Relaxed structures from a DFT study of Cl on O's site in amorphous Ga-Zn oxide (Ga:Zn = 1:5)

They can include metastable forms and reference structures, such as a clean host or a free molecule. Learned potentials proposed many of the starting structures, and made any amorphous part.

A periodic cell (ClGa12O77Zn60, charge +1), relaxed in r2SCAN:
150
Lattice="12.428 0 0 0 12.428 0 0 0 12.428" pbc="T T T"
Zn 2.999 1.656 0.117
O 5.716 7.683 0.09
Zn 4.677 9.393 0.091
O 3.163 3.619 0.397
O 0.1 8.126 0.419
Zn 5.843 5.661 0.524
O 9.793 3.5 0.644
O 6.305 3.591 0.667
Zn 2.658 11.508 0.746
O 0.564 11.653 0.703
Zn 6.695 12.166 0.701
Zn 7.429 7.816 0.903
O 8.904 11.743 1.008
Zn 9.396 5.39 1.134
Zn 8.082 2.691 1.181
Zn 0.289 9.848 1.169
O 12.421 4.956 1.333
Ga 8.976 9.998 1.264
Zn 1.795 4.436 1.454
O 7.7 6.029 1.592
O 2.244 7.062 1.665
O 3.758 10.113 1.695
O 2.564 0.77 1.82
Zn 4.714 3.587 1.885
Zn 11.201 3.551 2.014
Zn 0.296 6.851 2.009
Zn 0.663 0.557 2.211
O 7.622 9.282 2.253
O 5.115 5.435 2.419
Cl 10.585 9.018 2.476
Zn 2.607 8.801 2.598
O 6.502 12.248 2.598
Zn 8.586 0.057 2.856
O 12.159 2.164 2.886
Zn 5.061 10.939 2.9
O 8.21 2 2.967
Zn 3.407 6.117 2.967
O 0.954 9.893 3.056
O 10.054 4.639 3.247
O 2.385 4.414 3.297
Zn 6.86 5.587 3.403
O 4.729 2.587 3.532
Zn 3.413 1.107 3.554
Zn 6.379 1.568 3.724
O 12.105 6.878 3.771
O 10.157 11.799 3.794
Ga 11.766 10.736 3.902
O 3.467 7.758 3.984
Zn 0.953 3.213 4.064
Ga 7.534 9.078 4.061
O 0.403 12.256 4.079
Zn 11.132 1.033 4.212
Zn 8.916 3.318 4.279
O 3.917 11.839 4.309
O 6.976 7.307 4.39
O 5.899 9.877 4.375
Zn 2.094 11.158 4.365
Ga 11.1 5.527 4.47
Zn 3.544 3.631 4.779
Zn 5.185 8.067 4.811
O 2.266 2.032 4.909
O 7.439 4.395 4.861
O 12.286 4.303 5.298
O 6.728 0.737 5.405
O 10.006 2.032 5.402
Zn 11.908 7.996 5.35
Zn 5.73 11.549 5.432
O 8.655 9.093 5.516
O 11.403 9.842 5.451
Zn 2.556 8.042 5.675
O 10.345 6.589 5.843
Zn 8.417 7.047 5.83
O 2.106 9.915 5.811
Zn 8.429 1.037 6.226
Ga 9.805 10.291 6.312
O 2.995 4.549 6.372
O 0.981 7.255 6.386
Zn 11.371 2.986 6.545
Zn 1.203 5.269 6.467
O 4.319 7.802 6.54
Zn 1.939 1.429 6.668
Zn 7.101 4.318 6.746
O 8.796 11.686 7.049
O 7.228 6.385 7.194
O 5.768 10.79 7.21
O 10.062 4.086 7.44
Zn 5.123 6.319 7.38
Ga 1.866 10.59 7.439
O 1.122 12.238 7.406
O 7.739 2.498 7.634
O 0.513 2.522 7.706
Zn 10.65 5.865 7.717
Zn 4.869 9.188 7.81
Zn 3.729 3.6 7.901
O 5.447 4.509 7.913
O 3.556 1.483 7.969
O 10.583 10.045 8.046
Zn 4.515 12.163 8.029
O 0.165 5.642 8.28
Zn 0.712 7.456 8.33
O 3.443 10.54 8.446
Zn 7.316 11.027 8.4
Zn 12.258 0.826 8.48
O 10.367 1.35 8.487
Ga 9.337 2.873 8.562
O 1.134 9.314 8.729
Zn 6.483 1.72 8.811
Zn 9.872 11.954 8.811
O 9.419 6.765 8.91
Ga 7.371 7.211 8.882
O 5.444 7.663 8.952
Zn 9.706 8.644 9.148
Zn 0.602 3.921 9.172
O 7.792 9.066 9.16
Ga 11.974 10.078 9.347
O 5.974 12.399 9.333
Zn 2.604 1.65 9.612
O 2.612 3.7 9.58
O 11.967 11.806 9.83
Zn 5.994 4.689 9.853
O 5.721 2.831 10.136
Zn 2.793 9.851 10.14
O 11.311 8.668 10.248
O 8.621 11.476 10.168
O 9.109 3.527 10.269
O 7.269 6.024 10.327
Zn 9.15 5.53 10.469
O 11.951 3.713 10.747
Zn 4.9 7.304 10.749
Zn 7.704 9.912 10.962
Zn 5.015 11.948 10.959
O 1.715 1.274 11.158
Ga 3.008 4.602 11.168
O 4.653 5.402 11.197
O 3.309 8.387 11.234
Ga 10.462 2.889 11.391
O 1.59 5.747 11.381
O 3.346 11.133 11.431
Zn 0.074 0.296 11.513
Zn 9.133 0.192 11.635
O 10.776 1.148 11.756
Ga 6.056 2.279 11.81
Zn 12.169 5.298 11.802
Zn 10.754 7.996 11.935
O 10.33 6.096 11.969
O 6.204 10.638 11.975
O 7.599 1.32 12.23
Zn 1.946 7.465 12.187
O 8.899 8.851 12.244
O 4.842 0.993 12.297

A periodic cell (ClGa12O77Zn60, charge +1), relaxed in HSE06:
150
Lattice="12.428 0 0 0 12.428 0 0 0 12.428" pbc="T T T"
Zn 2.989 1.664 0.12
O 5.72 7.687 0.092
Zn 4.675 9.396 0.092
O 3.161 3.624 0.394
O 0.104 8.13 0.421
Zn 5.846 5.666 0.531
O 9.796 3.497 0.638
O 6.302 3.59 0.674
Zn 2.656 11.502 0.747
O 0.563 11.648 0.696
Zn 6.699 12.171 0.704
Zn 7.43 7.819 0.907
O 8.891 11.738 1.005
Zn 9.404 5.388 1.139
Zn 8.082 2.691 1.175
Zn 0.268 9.853 1.185
O 12.42 4.953 1.335
Ga 8.973 9.999 1.267
Zn 1.808 4.476 1.447
O 7.706 6.03 1.591
O 2.239 7.045 1.669
O 3.754 10.104 1.698
O 2.565 0.764 1.816
Zn 4.716 3.59 1.895
Zn 11.204 3.547 2.009
Zn 0.288 6.851 2.003
Zn 0.669 0.549 2.209
O 7.646 9.269 2.269
O 5.117 5.435 2.422
Cl 10.597 9.038 2.459
Zn 2.601 8.791 2.596
O 6.495 12.24 2.597
Zn 8.579 0.059 2.85
O 12.163 2.16 2.877
Zn 5.05 10.936 2.912
O 8.207 2.001 2.96
Zn 3.415 6.123 2.977
O 0.949 9.887 3.062
O 10.057 4.634 3.243
O 2.392 4.415 3.291
Zn 6.864 5.592 3.403
O 4.733 2.576 3.532
Zn 3.411 1.104 3.553
Zn 6.382 1.557 3.727
O 12.07 6.885 3.754
O 10.165 11.8 3.766
Ga 11.765 10.741 3.906
O 3.47 7.763 3.985
Zn 0.957 3.213 4.051
Ga 7.536 9.069 4.067
O 0.404 12.25 4.075
Zn 11.127 1.032 4.191
Zn 8.914 3.315 4.274
O 3.912 11.836 4.312
O 6.971 7.308 4.397
O 5.911 9.877 4.375
Zn 2.088 11.155 4.381
Ga 11.094 5.526 4.463
Zn 3.535 3.617 4.774
Zn 5.183 8.08 4.813
O 2.259 2.027 4.904
O 7.442 4.396 4.864
O 12.285 4.306 5.282
Zn 11.9 7.991 5.338
O 6.755 0.725 5.398
O 10.014 2.03 5.394
O 11.386 9.839 5.441
Zn 5.747 11.545 5.435
O 8.656 9.088 5.517
Zn 2.565 8.054 5.678
O 10.342 6.58 5.837
Zn 8.413 7.047 5.834
O 2.096 9.916 5.827
Zn 8.445 1.03 6.238
Ga 9.803 10.274 6.321
O 2.988 4.537 6.368
O 0.984 7.254 6.366
Zn 11.369 2.996 6.537
Zn 1.201 5.266 6.454
O 4.324 7.804 6.541
Zn 1.945 1.442 6.677
Zn 7.101 4.311 6.748
O 8.802 11.668 7.053
O 7.236 6.388 7.208
O 5.758 10.793 7.214
O 10.068 4.08 7.447
Zn 5.148 6.335 7.393
Ga 1.858 10.592 7.45
O 1.127 12.238 7.399
O 7.743 2.493 7.644
O 0.512 2.525 7.707
Zn 10.647 5.86 7.71
Zn 4.862 9.188 7.812
Zn 3.729 3.612 7.901
O 5.448 4.514 7.911
O 3.558 1.486 7.97
O 10.587 10.026 8.041
Zn 4.506 12.155 8.045
O 0.171 5.651 8.269
Zn 0.735 7.459 8.301
Zn 7.312 11.026 8.397
Zn 12.249 0.821 8.455
O 10.358 1.34 8.457
O 3.432 10.532 8.45
Ga 9.343 2.865 8.558
O 1.121 9.317 8.732
Zn 6.483 1.725 8.828
Zn 9.874 11.946 8.815
O 9.427 6.767 8.909
Ga 7.376 7.214 8.892
O 5.45 7.667 8.959
Zn 0.598 3.933 9.169
Zn 9.703 8.643 9.158
O 7.79 9.064 9.17
Ga 11.964 10.077 9.346
O 5.967 12.401 9.332
Zn 2.602 1.677 9.612
O 2.614 3.713 9.583
O 11.96 11.804 9.812
Zn 5.988 4.696 9.852
O 5.739 2.839 10.15
Zn 2.793 9.856 10.15
O 8.618 11.483 10.166
O 9.125 3.522 10.258
O 7.275 6.023 10.322
O 11.287 8.705 10.275
Zn 9.154 5.527 10.462
O 11.948 3.714 10.745
Zn 4.894 7.303 10.756
Zn 7.711 9.921 10.968
Zn 5.025 11.951 10.974
O 1.718 1.265 11.152
Ga 3.011 4.603 11.172
O 4.651 5.403 11.196
O 3.304 8.385 11.236
Ga 10.465 2.89 11.388
O 1.593 5.738 11.394
O 3.353 11.131 11.436
Zn 0.073 0.288 11.502
Zn 9.129 0.196 11.64
O 10.773 1.15 11.736
Ga 6.052 2.285 11.821
Zn 12.168 5.287 11.809
Zn 10.753 7.993 11.946
O 10.328 6.096 11.97
O 6.206 10.64 11.982
O 7.592 1.323 12.231
Zn 1.942 7.459 12.19
O 4.835 1.005 12.29
O 8.896 8.857 12.254

A periodic cell (ClGa12O77Zn60, charge -1), relaxed in r2SCAN:
150
Lattice="12.428 0 0 0 12.428 0 0 0 12.428" pbc="T T T"
Zn 2.865 1.737 0.086
O 5.893 7.753 0.12
Zn 4.783 9.38 0.141
O 3.102 3.697 0.388
O 0.129 8.215 0.46
Zn 5.873 5.703 0.568
O 0.539 11.581 0.642
O 6.229 3.592 0.698
O 9.762 3.592 0.676
Zn 2.592 11.47 0.662
Zn 6.74 12.061 0.75
Zn 9.432 5.552 1.035
Zn 7.616 7.934 1.017
O 8.817 11.748 1.06
Zn 8.038 2.777 1.199
O 12.392 5.035 1.298
Zn 1.821 4.703 1.445
Zn 12.373 9.899 1.419
O 7.64 6.011 1.516
Ga 9.522 10.088 1.48
O 2.275 6.886 1.608
O 3.757 10.114 1.621
O 2.456 0.776 1.735
Zn 4.632 3.591 1.906
Zn 0.548 0.571 2.075
Zn 11.198 3.661 2.053
Zn 0.224 6.944 2.057
O 7.985 9.403 2.327
Cl 10.176 7.391 2.378
O 5.105 5.417 2.47
Zn 2.657 8.71 2.461
O 6.306 12.303 2.604
Zn 8.335 0.106 2.874
O 12.102 2.163 2.861
O 8.111 2.088 2.991
Zn 4.873 11.007 3.038
Zn 3.405 6.083 3.08
O 0.977 9.493 3.058
O 2.383 4.381 3.294
Zn 6.895 5.553 3.371
Zn 3.252 1.038 3.516
O 4.615 2.513 3.532
O 10.195 4.561 3.46
Ga 11.07 10.737 3.508
O 0.012 12.033 3.74
Zn 6.307 1.624 3.774
Zn 0.889 3.237 4.024
O 0.115 6.769 3.957
O 3.546 7.79 3.952
Ga 7.647 9.073 4.051
O 9.701 11.914 4.063
Zn 11.051 1.021 4.179
Zn 1.707 10.99 4.184
O 3.487 11.708 4.201
Zn 8.944 3.342 4.327
O 7.039 7.307 4.315
O 5.981 9.909 4.342
Ga 11.219 5.639 4.549
Zn 5.282 8.061 4.742
Zn 3.479 3.56 4.787
O 2.146 1.993 4.894
O 7.391 4.365 4.872
Zn 0.126 8.411 4.983
O 11.194 9.806 5.101
O 6.852 0.731 5.391
O 10.062 2.052 5.449
O 12.361 4.31 5.373
Zn 6.338 11.383 5.533
Zn 2.701 8.051 5.691
O 8.518 9.116 5.665
Zn 8.437 7.019 5.814
O 1.749 9.791 5.752
O 10.284 6.529 5.858
Zn 8.562 1.016 6.25
Ga 9.823 10.268 6.277
O 3.037 4.525 6.372
Zn 1.259 5.319 6.448
O 1.145 7.278 6.453
O 4.452 7.842 6.498
Zn 11.425 3.022 6.564
Zn 1.946 1.42 6.679
Zn 7.105 4.317 6.764
O 8.824 11.656 7.101
O 7.217 6.4 7.187
O 5.904 10.784 7.282
Zn 5.164 6.33 7.389
Ga 1.855 10.56 7.372
O 1.118 12.211 7.391
O 10.138 4.075 7.534
O 7.766 2.507 7.652
Zn 10.691 5.89 7.667
O 0.556 2.503 7.763
Zn 4.969 9.194 7.816
Zn 3.743 3.606 7.925
O 5.457 4.52 7.943
O 3.563 1.474 7.971
O 10.686 9.994 7.962
Zn 4.555 12.155 8.008
O 0.178 5.65 8.289
Zn 0.744 7.459 8.347
O 3.475 10.508 8.3
Zn 12.279 0.825 8.5
O 10.38 1.327 8.48
Ga 9.368 2.853 8.595
Zn 7.366 11.037 8.583
Zn 6.518 1.738 8.846
O 9.412 6.775 8.844
O 1.202 9.333 8.76
Zn 9.915 11.928 8.84
Ga 7.414 7.231 8.881
O 5.476 7.681 8.966
Zn 9.76 8.634 9.103
Zn 0.606 3.941 9.19
O 7.855 9.068 9.283
Ga 12.016 10.059 9.333
O 5.96 0.003 9.356
Zn 2.586 1.661 9.607
O 2.64 3.729 9.6
O 11.911 11.787 9.815
Zn 6.004 4.707 9.89
Zn 2.835 9.858 10.085
O 5.766 2.856 10.163
O 11.369 8.622 10.197
O 8.639 11.518 10.211
O 9.109 3.503 10.297
O 7.296 6.03 10.307
Zn 9.179 5.513 10.385
O 11.957 3.73 10.771
Zn 4.992 7.356 10.798
Zn 4.966 11.988 10.985
O 1.59 1.354 11.103
Zn 7.848 9.93 11.127
Ga 3.01 4.681 11.171
O 4.673 5.465 11.231
O 1.597 5.86 11.285
O 3.387 8.449 11.273
O 3.212 11.273 11.273
Zn 0.034 0.266 11.508
Ga 10.469 2.934 11.453
Zn 9.101 0.232 11.733
O 10.758 1.178 11.798
Zn 12.195 5.358 11.765
O 10.357 6.131 11.808
Ga 5.996 2.272 11.852
Zn 10.818 8.031 11.946
O 6.189 10.667 11.927
O 4.693 1.063 12.23
Zn 1.932 7.558 12.186
O 7.533 1.324 12.299
O 9.105 9.013 12.375

A periodic cell (ClGa12O77Zn60, charge -1), relaxed in HSE06:
150
Lattice="12.428 0 0 0 12.428 0 0 0 12.428" pbc="T T T"
Zn 2.858 1.741 0.083
O 5.892 7.756 0.122
Zn 4.778 9.384 0.139
O 3.099 3.699 0.382
O 0.133 8.212 0.464
Zn 5.881 5.71 0.575
O 0.538 11.576 0.636
O 6.231 3.592 0.7
O 9.766 3.585 0.669
Zn 2.595 11.47 0.663
Zn 6.746 12.061 0.757
Zn 7.617 7.933 1.02
Zn 9.443 5.548 1.053
O 8.816 11.745 1.063
Zn 8.039 2.775 1.194
O 12.396 5.024 1.3
Zn 1.831 4.715 1.443
Zn 12.39 9.895 1.42
O 7.649 6.013 1.521
Ga 9.51 10.086 1.491
O 2.278 6.884 1.61
O 3.756 10.106 1.625
O 2.45 0.777 1.728
Zn 4.64 3.59 1.91
Zn 11.198 3.651 2.047
Zn 0.548 0.559 2.074
Zn 0.222 6.934 2.051
O 7.983 9.4 2.337
Cl 10.175 7.411 2.37
O 5.109 5.415 2.468
Zn 2.659 8.706 2.472
O 6.303 12.298 2.607
Zn 8.333 0.112 2.871
O 12.103 2.16 2.856
O 8.107 2.091 2.986
Zn 4.87 11.002 3.047
Zn 3.415 6.088 3.074
O 0.978 9.486 3.07
O 2.389 4.385 3.291
O 10.188 4.57 3.438
Zn 6.895 5.563 3.375
Zn 3.248 1.038 3.509
O 4.621 2.504 3.53
Ga 11.06 10.743 3.519
O 0.008 12.027 3.734
Zn 6.309 1.609 3.78
O 0.087 6.771 3.947
Zn 0.894 3.237 4.015
O 3.557 7.788 3.953
Ga 7.646 9.069 4.055
O 9.702 11.926 4.056
Zn 11.045 1.024 4.163
Zn 1.7 10.99 4.197
O 3.479 11.711 4.191
Zn 8.941 3.348 4.317
O 7.033 7.313 4.322
O 5.993 9.916 4.35
Ga 11.206 5.638 4.539
Zn 3.473 3.547 4.777
Zn 5.282 8.081 4.75
O 2.141 1.99 4.888
O 7.396 4.374 4.877
Zn 0.129 8.42 4.956
O 11.189 9.813 5.107
O 6.872 0.722 5.392
O 10.066 2.06 5.441
O 12.352 4.311 5.353
Zn 6.362 11.377 5.556
Zn 2.715 8.063 5.689
O 8.523 9.114 5.659
Zn 8.428 7.021 5.818
O 1.757 9.793 5.764
O 10.269 6.508 5.852
Zn 8.581 1.008 6.252
Ga 9.826 10.251 6.29
O 3.03 4.513 6.363
Zn 1.257 5.317 6.423
O 1.157 7.275 6.422
O 4.457 7.846 6.503
Zn 11.425 3.033 6.558
Zn 1.949 1.426 6.68
Zn 7.103 4.312 6.767
O 8.832 11.64 7.104
O 7.226 6.402 7.205
O 5.899 10.781 7.294
Zn 5.186 6.346 7.404
Ga 1.847 10.562 7.378
O 1.117 12.209 7.375
O 10.156 4.068 7.554
O 7.77 2.507 7.66
Zn 10.682 5.888 7.662
O 0.557 2.502 7.764
Zn 4.963 9.192 7.823
Zn 3.739 3.618 7.918
O 5.454 4.524 7.939
O 3.561 1.476 7.965
O 10.683 9.971 7.964
Zn 4.546 12.149 8.018
O 0.184 5.664 8.271
Zn 0.768 7.464 8.303
O 3.463 10.503 8.305
Zn 12.268 0.818 8.47
O 10.369 1.316 8.45
Ga 9.372 2.845 8.592
Zn 7.364 11.035 8.588
O 1.185 9.335 8.757
Zn 9.914 11.924 8.847
Zn 6.518 1.745 8.857
O 9.417 6.775 8.851
Ga 7.42 7.23 8.896
O 5.481 7.684 8.976
Zn 9.755 8.631 9.125
Zn 0.596 3.956 9.181
O 7.851 9.063 9.297
Ga 12.004 10.056 9.333
O 5.952 0.008 9.351
Zn 2.578 1.692 9.598
O 2.64 3.742 9.598
O 11.909 11.785 9.795
Zn 5.993 4.714 9.888
Zn 2.833 9.862 10.093
O 5.786 2.863 10.174
O 11.342 8.664 10.236
O 8.635 11.523 10.211
O 9.122 3.494 10.29
O 7.299 6.025 10.307
Zn 9.18 5.508 10.388
O 11.954 3.73 10.766
Zn 4.983 7.353 10.806
Zn 4.976 11.994 10.996
O 1.595 1.341 11.094
Zn 7.85 9.937 11.135
Ga 3.01 4.68 11.172
O 4.666 5.464 11.226
O 1.597 5.849 11.293
O 3.379 8.446 11.271
O 3.227 11.265 11.281
Ga 10.473 2.932 11.449
Zn 0.035 0.258 11.495
Zn 9.099 0.234 11.741
O 10.758 1.177 11.779
Zn 12.191 5.345 11.774
O 10.355 6.127 11.816
Ga 5.997 2.277 11.858
O 6.189 10.671 11.935
Zn 10.811 8.026 11.968
O 4.69 1.078 12.221
Zn 1.93 7.545 12.185
O 7.527 1.322 12.302
O 9.099 9.02 12.388

A periodic cell (Ga12O78Zn60), relaxed in r2SCAN:
150
Lattice="12.428 0 0 0 12.428 0 0 0 12.428" pbc="T T T"
Zn 2.913 1.686 0.087
O 5.843 7.683 0.129
Zn 4.784 9.351 0.148
O 3.15 3.643 0.382
Zn 5.903 5.663 0.547
O 0.136 8.114 0.452
O 6.259 3.608 0.642
O 0.617 11.574 0.64
O 9.799 3.484 0.659
Zn 2.654 11.474 0.674
Zn 6.613 12.154 0.717
Zn 7.577 7.837 0.96
O 8.7 11.752 1.037
Zn 8.045 2.743 1.152
Zn 9.458 5.396 1.229
O -0.001 4.97 1.327
Zn 1.871 4.657 1.42
Zn 0.212 9.828 1.367
Ga 9.251 10.067 1.356
O 7.719 6.008 1.608
O 2.292 6.887 1.635
O 3.798 10.114 1.638
O 2.501 0.769 1.757
Zn 4.676 3.561 1.874
Zn 11.223 3.586 2.018
Zn 0.282 6.876 2
Zn 0.595 0.524 2.095
O 10.861 9.959 2.161
O 5.144 5.389 2.438
O 8.014 9.168 2.368
Zn 2.733 8.701 2.486
O 6.309 12.317 2.609
O 12.132 2.147 2.846
Zn 8.321 0.127 2.86
O 8.089 2.109 2.959
Zn 4.903 11.009 3.05
Zn 3.471 6.075 3.055
O 1.084 9.493 3.139
O 10.059 4.704 3.223
O 2.375 4.429 3.3
Zn 6.874 5.559 3.411
Zn 3.287 1.052 3.529
O 4.633 2.541 3.527
O 11.902 7.054 3.661
Ga 11.131 10.841 3.736
Zn 6.307 1.632 3.793
O 0.096 12.08 3.813
Zn 0.908 3.252 3.987
O 3.593 7.758 3.963
O 9.725 12.018 4.031
Ga 7.641 9.033 4.106
Zn 11.058 1.098 4.155
Zn 1.8 11.017 4.235
O 3.572 11.746 4.25
Zn 8.911 3.379 4.253
O 7.001 7.285 4.397
O 6.006 9.915 4.358
Ga 11.056 5.678 4.48
Zn 3.49 3.583 4.769
Zn 5.274 8.091 4.818
Zn 0.124 8.478 4.811
O 2.152 2.021 4.87
O 7.397 4.379 4.894
O 12.273 4.385 5.21
O 11.238 9.882 5.277
O 6.872 0.742 5.397
O 10.039 2.145 5.399
Zn 6.31 11.411 5.545
Zn 2.696 8.065 5.672
O 8.534 9.081 5.701
O 1.831 9.814 5.785
O 10.176 6.429 5.889
Zn 8.369 6.991 5.876
Zn 8.593 1.025 6.239
O 1.043 7.247 6.165
O 2.996 4.527 6.351
Zn 1.216 5.284 6.364
Ga 9.8 10.222 6.39
Zn 11.419 3.086 6.508
O 4.407 7.839 6.549
Zn 1.943 1.436 6.649
Zn 7.09 4.298 6.782
O 8.815 11.661 7.117
O 7.208 6.361 7.272
O 5.877 10.775 7.283
Zn 5.15 6.329 7.422
Ga 1.853 10.591 7.394
O 1.119 12.24 7.373
O 10.208 4.067 7.606
O 0.53 2.539 7.689
O 7.774 2.523 7.652
Zn 10.651 5.903 7.713
Zn 3.706 3.605 7.902
O 5.423 4.504 7.93
Zn 4.953 9.191 7.859
O 3.546 1.471 7.955
Zn 4.54 12.159 8.001
Zn 0.742 7.503 8.084
O 10.626 9.966 8.063
O 0.212 5.691 8.177
O 3.46 10.517 8.349
Zn 12.257 0.843 8.442
O 10.359 1.307 8.472
Ga 9.371 2.851 8.611
Zn 7.363 11.053 8.558
O 1.159 9.296 8.694
Zn 6.506 1.748 8.817
Zn 9.924 11.915 8.883
O 9.428 6.74 8.973
Ga 7.404 7.196 8.952
O 5.461 7.666 8.998
Zn 0.575 3.974 9.133
Zn 9.733 8.616 9.231
O 5.963 0.009 9.339
O 7.822 9.04 9.28
Ga 12.016 10.043 9.363
Zn 2.57 1.654 9.59
O 2.593 3.72 9.566
O 11.963 11.791 9.785
Zn 5.976 4.691 9.871
O 5.683 2.835 10.125
Zn 2.839 9.85 10.103
O 8.621 11.481 10.216
O 9.081 3.474 10.321
O 11.327 8.698 10.32
O 7.274 5.99 10.376
Zn 9.161 5.484 10.52
O 11.903 3.763 10.706
Zn 4.932 7.318 10.804
Zn 4.966 11.97 10.943
O 1.617 1.365 11.118
Zn 7.762 9.908 11.084
Ga 3 4.617 11.153
O 4.641 5.43 11.201
O 3.362 8.443 11.293
O 3.219 11.282 11.272
Ga 10.478 2.873 11.417
O 1.586 5.771 11.367
Zn 0.079 0.231 11.494
Zn 9.085 0.22 11.711
O 10.774 1.117 11.754
Ga 6 2.281 11.803
Zn 12.166 5.31 11.807
O 6.16 10.649 11.939
O 10.32 6.102 12.016
Zn 10.803 7.997 12.003
O 7.538 1.337 12.239
Zn 1.944 7.494 12.176
O 4.772 1.01 12.279
O 9.008 8.908 12.333
